Relaxed structures: Li(110) on Ti-ended Ti3SiC2(0001) (312 MAX structure)

The metal film is strained to fit the substrate, and the learned potential PET-MAD placed it. DFT then relaxed the substrate's upper half and the film's two nearest planes, with the rest of the film rigid.

The interface (40 C, 40 Li, 20 Si and 60 Ti atoms), relaxed in r2SCAN+rVV10:
160
Lattice="7.6538 -2.6514 0 0 10.6054 0 0 0 36.9873" pbc="T T F"
Si 3.06 -0.002 5.5
Si 6.121 -0.002 5.5
Si 1.529 2.65 5.5
Si 4.591 2.65 5.5
Si 7.652 2.65 5.5
Si 3.06 5.301 5.5
Si 6.121 5.301 5.5
Si 1.529 7.952 5.5
Si 4.591 7.952 5.5
Si 7.652 7.952 5.5
Ti 6.123 -1.768 7.644
Ti 1.53 0.884 7.644
Ti 4.592 0.884 7.644
Ti 0 3.535 7.644
Ti 3.061 3.535 7.644
Ti 6.123 3.535 7.644
Ti 1.53 6.186 7.644
Ti 4.592 6.186 7.644
Ti 0 8.838 7.644
Ti 3.061 8.838 7.644
C 4.592 -0.884 8.748
C 0 1.767 8.748
C 3.061 1.767 8.748
C 6.123 1.767 8.748
C 1.531 4.419 8.748
C 4.592 4.419 8.748
C 0 7.07 8.748
C 3.061 7.07 8.748
C 6.123 7.07 8.748
C 1.531 9.721 8.748
Ti 0 0 10.032
Ti 3.062 0 10.032
Ti 6.123 0 10.032
Ti 1.531 2.651 10.032
Ti 4.592 2.651 10.032
Ti 0 5.303 10.032
Ti 3.062 5.303 10.032
Ti 6.123 5.303 10.032
Ti 1.531 7.954 10.032
Ti 4.592 7.954 10.032
C 6.123 -1.768 11.312
C 1.531 0.884 11.312
C 4.592 0.884 11.312
C 0 3.535 11.312
C 3.061 3.535 11.312
C 6.123 3.535 11.312
C 1.531 6.186 11.312
C 4.592 6.186 11.312
C 0 8.838 11.312
C 3.061 8.838 11.312
Ti 4.592 -0.884 12.421
Ti 0 1.768 12.421
Ti 3.062 1.768 12.421
Ti 6.123 1.768 12.421
Ti 1.531 4.419 12.421
Ti 4.592 4.419 12.421
Ti 0 7.07 12.421
Ti 3.062 7.07 12.421
Ti 6.123 7.07 12.421
Ti 1.531 9.722 12.421
Si 0.004 0.014 14.444
Si 3.056 0.012 14.444
Si 6.118 -0.008 14.444
Si 1.533 2.637 14.444
Si 4.598 2.651 14.445
Si 0.006 5.316 14.444
Si 3.058 5.312 14.444
Si 6.116 5.297 14.444
Si 1.531 7.939 14.444
Si 4.603 7.952 14.444
Ti 4.591 -0.884 16.485
Ti 7.653 -0.883 16.488
Ti 3.061 1.768 16.488
Ti 6.124 1.767 16.484
Ti 1.53 4.418 16.483
Ti 4.591 4.418 16.485
Ti 7.653 4.42 16.488
Ti 3.063 7.07 16.486
Ti 6.124 7.07 16.484
Ti 1.53 9.722 16.483
C 6.122 -1.767 17.59
C 1.531 0.884 17.591
C 4.594 0.885 17.589
C 0 3.536 17.589
C 3.062 3.535 17.59
C 6.124 3.535 17.589
C 1.532 6.185 17.589
C 4.594 6.186 17.589
C 0.001 8.839 17.589
C 3.061 8.839 17.588
Ti 1.533 7.953 18.85
Ti 7.651 -2.65 18.852
Ti 3.063 0.001 18.851
Ti 6.121 0.001 18.853
Ti 1.53 2.653 18.852
Ti 4.596 2.653 18.853
Ti 0.002 5.301 18.852
Ti 3.064 5.301 18.851
Ti 6.124 5.303 18.852
Ti 4.593 7.954 18.851
C 4.591 -0.881 20.172
C 7.647 -0.886 20.177
C 3.061 1.773 20.175
C 6.124 1.77 20.177
C 1.53 4.417 20.171
C 4.597 4.419 20.173
C 0.008 7.071 20.174
C 3.064 7.07 20.166
C 6.124 7.068 20.174
C 1.533 9.725 20.172
Ti 6.106 -1.775 21.226
Ti 1.526 0.889 21.218
Ti 4.588 0.891 21.218
Ti 7.651 0.875 21.218
Ti 3.067 3.545 21.222
Ti 6.138 3.544 21.219
Ti 1.544 6.178 21.217
Ti 4.591 6.188 21.222
Ti 0.009 8.843 21.218
Ti 3.061 8.834 21.215
Li 7.276 -1.368 23.849
Li 2.621 2.188 23.846
Li 3.239 5.221 23.835
Li 6.322 6.309 23.848
Li 4.103 8.096 23.846
Li 1.753 9.889 23.819
Li 4.913 0.324 23.935
Li 5.521 3.314 23.942
Li 0.286 4.195 23.93
Li 0.887 7.09 23.869
Li 5.53 -1.716 26.489
Li 3.208 0.143 26.48
Li 6.273 1.221 26.523
Li 0.926 2.031 26.506
Li 3.957 3.06 26.528
Li 7.045 4.128 26.506
Li 1.691 4.941 26.525
Li 4.748 5.963 26.491
Li 2.461 7.834 26.471
Li 0.163 9.699 26.478
Li 6.98 -1.008 29.013
Li 1.622 -0.213 29.013
Li 4.684 0.848 29.013
Li 2.387 2.704 29.013
Li 5.449 3.764 29.013
Li 0.091 4.56 29.013
Li 3.153 5.62 29.013
Li 6.214 6.681 29.013
Li 0.857 7.476 29.013
Li 3.918 8.537 29.013
Li 5.449 -1.538 31.469
Li 3.153 0.318 31.469
Li 6.214 1.378 31.469
Li 0.857 2.174 31.469
Li 3.918 3.234 31.469
Li 6.98 4.295 31.469
Li 1.622 5.09 31.469
Li 4.684 6.151 31.469
Li 2.387 8.007 31.469
Li 0.091 9.863 31.469

The strained film alone (40 Li atoms), relaxed in r2SCAN+rVV10:
40
Lattice="7.6538 -2.6514 0 0 10.6054 0 0 0 36.9873" pbc="T T F"
Li 7.173 -1.448 24.101
Li 4.863 0.383 24.084
Li 2.568 2.246 24.099
Li 5.606 3.31 24.093
Li 0.273 4.125 24.094
Li 3.313 5.173 24.105
Li 6.38 6.235 24.095
Li 1.02 7.04 24.089
Li 4.102 8.081 24.09
Li 1.795 9.935 24.092
Li 5.518 -1.711 26.511
Li 3.214 0.147 26.511
Li 6.274 1.212 26.515
Li 0.924 2.014 26.523
Li 3.974 3.069 26.523
Li 7.041 4.129 26.514
Li 1.682 4.928 26.525
Li 4.746 5.977 26.52
Li 2.455 7.835 26.511
Li 0.157 9.696 26.514
Li 6.98 -1.008 29.013
Li 1.622 -0.213 29.013
Li 4.684 0.848 29.013
Li 2.387 2.704 29.013
Li 5.449 3.764 29.013
Li 0.091 4.56 29.013
Li 3.153 5.62 29.013
Li 6.214 6.681 29.013
Li 0.857 7.476 29.013
Li 3.918 8.537 29.013
Li 5.449 -1.538 31.469
Li 3.153 0.318 31.469
Li 6.214 1.378 31.469
Li 0.857 2.174 31.469
Li 3.918 3.234 31.469
Li 6.98 4.295 31.469
Li 1.622 5.09 31.469
Li 4.684 6.151 31.469
Li 2.387 8.007 31.469
Li 0.091 9.863 31.469

The substrate's slab alone (40 C, 20 Si and 60 Ti atoms), relaxed in r2SCAN+rVV10:
120
Lattice="7.6538 -2.6514 0 0 10.6054 0 0 0 36.9873" pbc="T T F"
Si 3.06 -0.002 5.5
Si 6.121 -0.002 5.5
Si 1.529 2.65 5.5
Si 4.591 2.65 5.5
Si 7.652 2.65 5.5
Si 3.06 5.301 5.5
Si 6.121 5.301 5.5
Si 1.529 7.952 5.5
Si 4.591 7.952 5.5
Si 7.652 7.952 5.5
Ti 6.123 -1.768 7.644
Ti 1.53 0.884 7.644
Ti 4.592 0.884 7.644
Ti 0 3.535 7.644
Ti 3.061 3.535 7.644
Ti 6.123 3.535 7.644
Ti 1.53 6.186 7.644
Ti 4.592 6.186 7.644
Ti 0 8.838 7.644
Ti 3.061 8.838 7.644
C 4.592 -0.884 8.748
C 0 1.767 8.748
C 3.061 1.767 8.748
C 6.123 1.767 8.748
C 1.531 4.419 8.748
C 4.592 4.419 8.748
C 0 7.07 8.748
C 3.061 7.07 8.748
C 6.123 7.07 8.748
C 1.531 9.721 8.748
Ti 0 0 10.032
Ti 3.062 0 10.032
Ti 6.123 0 10.032
Ti 1.531 2.651 10.032
Ti 4.592 2.651 10.032
Ti 0 5.303 10.032
Ti 3.062 5.303 10.032
Ti 6.123 5.303 10.032
Ti 1.531 7.954 10.032
Ti 4.592 7.954 10.032
C 6.123 -1.768 11.312
C 1.531 0.884 11.312
C 4.592 0.884 11.312
C 0 3.535 11.312
C 3.061 3.535 11.312
C 6.123 3.535 11.312
C 1.531 6.186 11.312
C 4.592 6.186 11.312
C 0 8.838 11.312
C 3.061 8.838 11.312
Ti 4.592 -0.884 12.421
Ti 0 1.768 12.421
Ti 3.062 1.768 12.421
Ti 6.123 1.768 12.421
Ti 1.531 4.419 12.421
Ti 4.592 4.419 12.421
Ti 0 7.07 12.421
Ti 3.062 7.07 12.421
Ti 6.123 7.07 12.421
Ti 1.531 9.722 12.421
Si 0 0 14.446
Si 3.061 0 14.446
Si 6.123 0 14.446
Si 1.531 2.651 14.446
Si 4.592 2.651 14.446
Si 0 5.303 14.446
Si 3.061 5.303 14.446
Si 6.123 5.303 14.446
Si 1.531 7.954 14.446
Si 4.592 7.954 14.446
Ti 4.592 -0.884 16.487
Ti 0 1.767 16.487
Ti 3.062 1.767 16.487
Ti 6.123 1.767 16.487
Ti 1.531 4.418 16.487
Ti 4.592 4.418 16.487
Ti 0 7.07 16.487
Ti 3.062 7.07 16.487
Ti 6.123 7.07 16.487
Ti 1.531 9.721 16.487
C 6.123 -1.768 17.59
C 1.531 0.883 17.59
C 4.593 0.883 17.59
C 0 3.534 17.59
C 3.062 3.534 17.59
C 6.123 3.534 17.59
C 1.531 6.186 17.59
C 4.593 6.186 17.59
C 0 8.837 17.59
C 3.062 8.837 17.59
Ti 0.001 -0.001 18.853
Ti 3.062 -0.001 18.853
Ti 6.124 -0.001 18.853
Ti 1.532 2.651 18.853
Ti 4.593 2.651 18.853
Ti 0.001 5.302 18.853
Ti 3.062 5.302 18.853
Ti 6.124 5.302 18.853
Ti 1.532 7.953 18.853
Ti 4.593 7.953 18.853
C 4.593 -0.885 20.187
C 0.001 1.767 20.187
C 3.062 1.767 20.187
C 6.124 1.767 20.187
C 1.532 4.418 20.187
C 4.593 4.418 20.187
C 0.001 7.069 20.187
C 3.062 7.069 20.187
C 6.124 7.069 20.187
C 1.532 9.721 20.187
Ti 6.124 -1.769 21.218
Ti 1.532 0.883 21.218
Ti 4.593 0.883 21.218
Ti 0.001 3.534 21.218
Ti 3.063 3.534 21.218
Ti 6.124 3.534 21.218
Ti 1.532 6.186 21.218
Ti 4.593 6.185 21.218
Ti 0.001 8.837 21.218
Ti 3.063 8.837 21.218

The strained film alone (40 Li atoms), relaxed in r2SCAN+rVV10:
40
Lattice="7.6538 -2.6514 0 0 10.6054 0 0 0 36.9873" pbc="T T F"
Li 6.939 -1.03 23.517
Li 1.581 -0.235 23.517
Li 4.643 0.825 23.517
Li 2.347 2.681 23.517
Li 5.408 3.742 23.517
Li 0.051 4.537 23.517
Li 3.112 5.598 23.517
Li 6.174 6.658 23.517
Li 0.816 7.454 23.517
Li 3.878 8.514 23.517
Li 5.408 -1.561 25.974
Li 3.112 0.295 25.974
Li 6.174 1.356 25.974
Li 0.816 2.151 25.974
Li 3.878 3.212 25.974
Li 6.939 4.272 25.974
Li 1.582 5.068 25.974
Li 4.643 6.128 25.974
Li 2.347 7.984 25.974
Li 0.051 9.84 25.974
Li 6.939 -1.03 28.43
Li 1.581 -0.235 28.43
Li 4.643 0.825 28.43
Li 2.347 2.681 28.43
Li 5.408 3.742 28.43
Li 0.051 4.537 28.43
Li 3.112 5.598 28.43
Li 6.174 6.658 28.43
Li 0.816 7.454 28.43
Li 3.878 8.514 28.43
Li 5.408 -1.561 30.887
Li 3.112 0.295 30.887
Li 6.174 1.356 30.887
Li 0.816 2.151 30.887
Li 3.878 3.212 30.887
Li 6.939 4.272 30.887
Li 1.582 5.068 30.887
Li 4.643 6.128 30.887
Li 2.347 7.984 30.887
Li 0.051 9.84 30.887
